Relaxed structures: P63/mmc MnTe(10-12) on Ima2 Ca2Al2O5(110)

2 cells of MnTe(10-12) on 2 of Ca2Al2O5(110), with [1-210] along [1-1-1]; the film is strained by +4.3% and −3.7% in the plane and +0.0% along its normal. The learned potential PET-MAD placed the film on the substrate, for up to three pairs of terminations. DFT then relaxed up to 6 Å on each side of the interface, with the rest of the substrate held and the rest of the film rigid, and the same atoms of each slab alone.

The interface (32 Al, 32 Ca, 40 Mn, 80 O and 40 Te atoms), relaxed in r2SCAN+rVV10:
224
Lattice="-2.6071 7.6774 0 -10.4283 0 0 0 0 60.48" pbc="T T F"
O -10.393 2.185 7.861
O -5.082 2.27 7.96
Ca -7.088 1.222 8.127
Ca -3.099 1.309 8.245
Al -10.337 0.573 8.371
O -11.585 7.491 8.977
O -3.831 7.471 9.07
O -9.04 7.233 9.186
Al -10.734 3.255 9.255
Al -5.371 3.307 9.316
O -10.54 4.955 9.288
O -6.425 7.331 9.301
O -4.974 4.983 9.363
Ca -7.726 5.465 9.493
O -2.059 3.001 9.559
O -7.153 3.1 9.58
Ca -2.574 5.311 9.646
Al -10.364 6.591 10.193
Al -5.143 6.596 10.269
O -9.811 2.605 10.643
O -4.553 2.6 10.76
Ca -5.238 0.393 10.97
Al -8.034 2.541 11.034
Al -2.801 2.521 11.129
Ca -10.419 0.449 11.207
O -7.707 0.859 11.316
O -11.701 6.123 11.432
O -2.332 0.898 11.461
O -9.091 5.987 11.491
O -6.446 6.002 11.516
O -3.833 6.101 11.5
O -7.753 3.698 12.325
O -2.48 3.79 12.288
Ca -10.394 4.21 12.33
Ca -5.186 4.202 12.355
Al -7.775 5.643 12.77
Al -2.547 5.69 12.805
O -5.098 0 13.234
Ca -10.372 7.187 13.183
Ca -5.245 7.177 13.23
O -12.864 7.638 13.315
O -11.688 5.337 14.114
O -9.081 5.346 14.09
O -6.474 5.337 14.114
O -3.867 5.346 14.09
O -10.302 2.938 14.325
O -5.088 2.938 14.325
Al -10.634 1.226 14.427
Al -5.42 1.226 14.427
O -7.176 1.109 14.737
O -1.962 1.109 14.737
Ca -7.805 3.332 14.651
Ca -2.591 3.332 14.651
Al -10.378 4.732 15.313
Al -5.164 4.732 15.313
O -9.783 0.677 15.889
O -4.569 0.677 15.889
Ca -7.805 6.133 15.975
Ca -2.591 6.133 15.975
Al -8.027 0.561 16.199
Al -2.813 0.561 16.199
O -10.302 6.526 16.302
O -5.088 6.526 16.302
O -11.688 4.127 16.512
O -9.081 4.118 16.536
O -6.474 4.127 16.512
O -3.867 4.118 16.536
O -7.695 1.784 17.402
O -2.481 1.784 17.402
Ca -10.412 2.295 17.415
Ca -5.198 2.295 17.415
Al -7.771 3.786 17.837
Al -2.557 3.786 17.837
Ca -10.412 5.276 18.259
Ca -5.198 5.276 18.259
O -7.695 5.787 18.272
O -2.481 5.787 18.272
O -9.081 3.454 19.138
O -3.867 3.454 19.138
O -6.474 3.445 19.162
O -1.26 3.445 19.162
O -10.302 1.045 19.373
O -5.088 1.045 19.373
Al -8.027 7.01 19.475
Al -2.813 7.01 19.475
Ca -7.805 1.439 19.699
Ca -2.591 1.439 19.699
O -9.783 6.894 19.785
O -4.569 6.894 19.785
Al -10.378 2.839 20.361
Al -5.164 2.839 20.361
O -12.39 6.462 20.937
O -7.176 6.462 20.937
Ca -7.805 4.24 21.023
Ca -2.591 4.24 21.023
Al -10.634 6.346 21.247
Al -5.42 6.346 21.247
O -10.302 4.633 21.349
O -5.088 4.633 21.349
O -9.081 2.225 21.584
O -6.474 2.234 21.56
O -3.867 2.225 21.584
O -1.26 2.234 21.56
Ca -5.169 0.411 22.441
O -10.299 7.602 22.39
O -5.059 7.561 22.444
Ca -10.443 0.372 22.495
Al -7.766 1.889 22.877
Al -2.548 1.924 22.906
Ca -10.385 3.372 23.295
Ca -5.18 3.372 23.33
O -2.52 3.85 23.302
O -7.739 3.835 23.38
O -9.059 1.501 24.231
O -6.484 1.493 24.198
O -3.863 1.57 24.182
O -1.221 1.602 24.191
O -7.655 6.746 24.264
O -2.378 6.651 24.349
Ca -10.471 7.153 24.536
Al -2.776 4.982 24.577
Al -8.038 5.09 24.571
Ca -5.188 7.193 24.703
O -9.807 4.988 24.946
O -4.507 4.951 25.079
Al -5.164 0.894 25.399
Al -10.38 1.091 25.495
O -7.158 4.582 26.05
Ca -7.757 2.29 26.066
O -1.988 4.418 26.087
Ca -2.632 2.084 26.274
Al -10.665 4.302 26.345
O -1.252 0.331 26.427
O -5.29 2.526 26.383
O -10.143 2.676 26.419
Al -5.438 4.228 26.409
O -9.066 7.639 26.429
O -3.867 0.25 26.487
O -9.079 0.193 26.724
Ca -3.022 6.282 27.244
Ca -7.33 6.342 27.509
Al -10.327 7.164 27.462
O -10.456 5.43 27.737
O -5.083 5.159 27.883
Te -7.951 3.742 29.543
Te -6.522 0.187 29.732
Mn -10.411 4.984 29.742
Mn -5.204 4.854 29.78
Te -1.391 2.333 30.035
Mn -9.201 1.292 30.084
Mn -3.931 1.201 30.185
Te -2.491 6.255 30.334
Te -4.813 3.054 31.939
Te -6.113 6.752 31.851
Mn -2.101 4.086 32.244
Mn -0.875 0.273 32.348
Mn -7.437 4.053 32.275
Mn -6.105 0.111 32.479
Te -8.632 1.405 32.83
Te -9.936 5.204 32.786
Te -1.753 2.073 34.351
Te -3.043 5.902 34.374
Mn -9.475 3.22 34.778
Mn -4.26 3.221 34.777
Mn -10.778 7.058 34.778
Mn -5.564 7.06 34.777
Te -5.494 0.525 35.176
Te -6.798 4.363 35.176
Te -9.035 1.195 36.794
Te -10.338 5.034 36.794
Mn -6.358 2.337 37.193
Mn -1.144 2.339 37.192
Mn -7.661 6.176 37.193
Mn -2.447 6.177 37.192
Te -3.681 3.481 37.592
Te -4.985 7.32 37.592
Te -5.919 0.313 39.209
Te -7.222 4.152 39.209
Mn -8.456 1.456 39.608
Mn -3.241 1.455 39.608
Mn -9.759 5.295 39.608
Mn -4.545 5.294 39.608
Te -10.993 2.599 40.007
Te -12.296 6.437 40.007
Te -4.106 3.269 41.624
Te -5.409 7.108 41.624
Mn -10.553 0.572 42.024
Mn -5.339 0.574 42.023
Mn -11.857 4.411 42.024
Mn -6.643 4.412 42.023
Te -7.876 1.716 42.422
Te -9.18 5.555 42.422
Te -0.989 2.387 44.04
Te -2.293 6.225 44.04
Mn -8.74 3.529 44.439
Mn -3.526 3.53 44.438
Mn -10.044 7.367 44.439
Mn -4.83 7.369 44.438
Te -4.76 0.834 44.838
Te -6.063 4.672 44.838
Te -8.301 1.504 46.455
Te -9.604 5.343 46.455
Mn -10.838 2.648 46.853
Mn -5.624 2.646 46.854
Mn -12.141 6.486 46.853
Mn -6.927 6.485 46.854
Te -2.947 3.79 47.253
Te -4.25 7.628 47.253
Te -5.179 0.594 48.946
Te -6.483 4.433 48.946
Mn -2.577 1.744 49.495
Mn -7.658 1.786 49.496
Mn -8.962 5.625 49.496
Mn -3.881 5.583 49.495
Te -10.293 2.906 49.737
Te -11.597 6.745 49.737
Mn -9.946 0.878 51.622
Mn -11.25 4.717 51.622
Te -3.436 3.599 51.663
Te -4.739 7.438 51.663
Mn -4.965 0.483 51.792
Mn -6.269 4.321 51.792
Te -7.334 1.818 52.45
Te -8.638 5.657 52.45

The strained slab of P63/mmc MnTe(10-12) alone (40 Mn and 40 Te atoms), relaxed in r2SCAN+rVV10:
80
Lattice="-2.6071 7.6774 0 -10.4283 0 0 0 0 38.4" pbc="T T F"
Te -6.577 0.198 7.75
Te -7.882 4.037 7.752
Mn -8.973 1.541 8.377
Mn -10.278 5.38 8.377
Mn -3.992 1.077 8.548
Te -1.341 2.158 8.457
Mn -5.297 4.915 8.548
Te -2.646 5.997 8.457
Te -4.891 2.912 10.366
Te -6.194 6.751 10.366
Mn -0.83 0.217 10.525
Mn -2.135 4.056 10.524
Mn -6.2 0.201 10.586
Mn -7.504 4.04 10.587
Te -8.672 1.395 11.149
Te -9.977 5.234 11.149
Te -1.783 2.048 12.695
Te -3.087 5.886 12.695
Mn -9.544 3.176 13.182
Mn -4.33 3.177 13.181
Mn -10.847 7.015 13.182
Mn -5.633 7.016 13.181
Te -5.563 0.481 13.581
Te -6.867 4.319 13.581
Te -9.104 1.151 15.198
Te -10.408 4.99 15.198
Mn -6.427 2.293 15.597
Mn -1.213 2.295 15.597
Mn -7.731 6.132 15.597
Mn -2.517 6.133 15.597
Te -3.75 3.437 15.996
Te -5.054 7.276 15.996
Te -5.988 0.269 17.613
Te -7.291 4.108 17.613
Mn -8.525 1.412 18.012
Mn -3.311 1.411 18.013
Mn -4.614 5.25 18.013
Mn -9.828 5.251 18.012
Te -11.062 2.555 18.411
Te -12.366 6.393 18.411
Te -4.175 3.225 20.029
Te -5.478 7.064 20.029
Mn -5.408 0.53 20.427
Mn -0.194 0.529 20.428
Mn -6.712 4.369 20.427
Mn -1.498 4.367 20.428
Te -7.946 1.672 20.827
Te -9.249 5.511 20.827
Te -1.058 2.343 22.444
Te -2.362 6.181 22.444
Mn -8.809 3.485 22.843
Mn -3.595 3.486 22.842
Mn -10.113 7.324 22.843
Mn -4.899 7.325 22.842
Te -4.829 0.79 23.242
Te -6.133 4.628 23.242
Te -8.37 1.46 24.859
Te -9.673 5.299 24.859
Mn -10.907 2.604 25.258
Mn -5.693 2.602 25.259
Mn -12.211 6.442 25.258
Mn -6.996 6.441 25.259
Te -3.016 3.746 25.657
Te -4.32 7.585 25.657
Te -5.249 0.55 27.351
Te -6.552 4.389 27.351
Mn -7.728 1.742 27.9
Mn -2.646 1.7 27.899
Mn -3.95 5.539 27.899
Mn -9.031 5.581 27.9
Te -10.363 2.862 28.142
Te -11.666 6.701 28.142
Mn -10.015 0.834 30.026
Mn -11.319 4.673 30.026
Te -3.505 3.555 30.067
Te -4.809 7.394 30.067
Mn -5.034 0.439 30.196
Mn -6.338 4.277 30.196
Te -7.404 1.774 30.854
Te -8.707 5.613 30.854
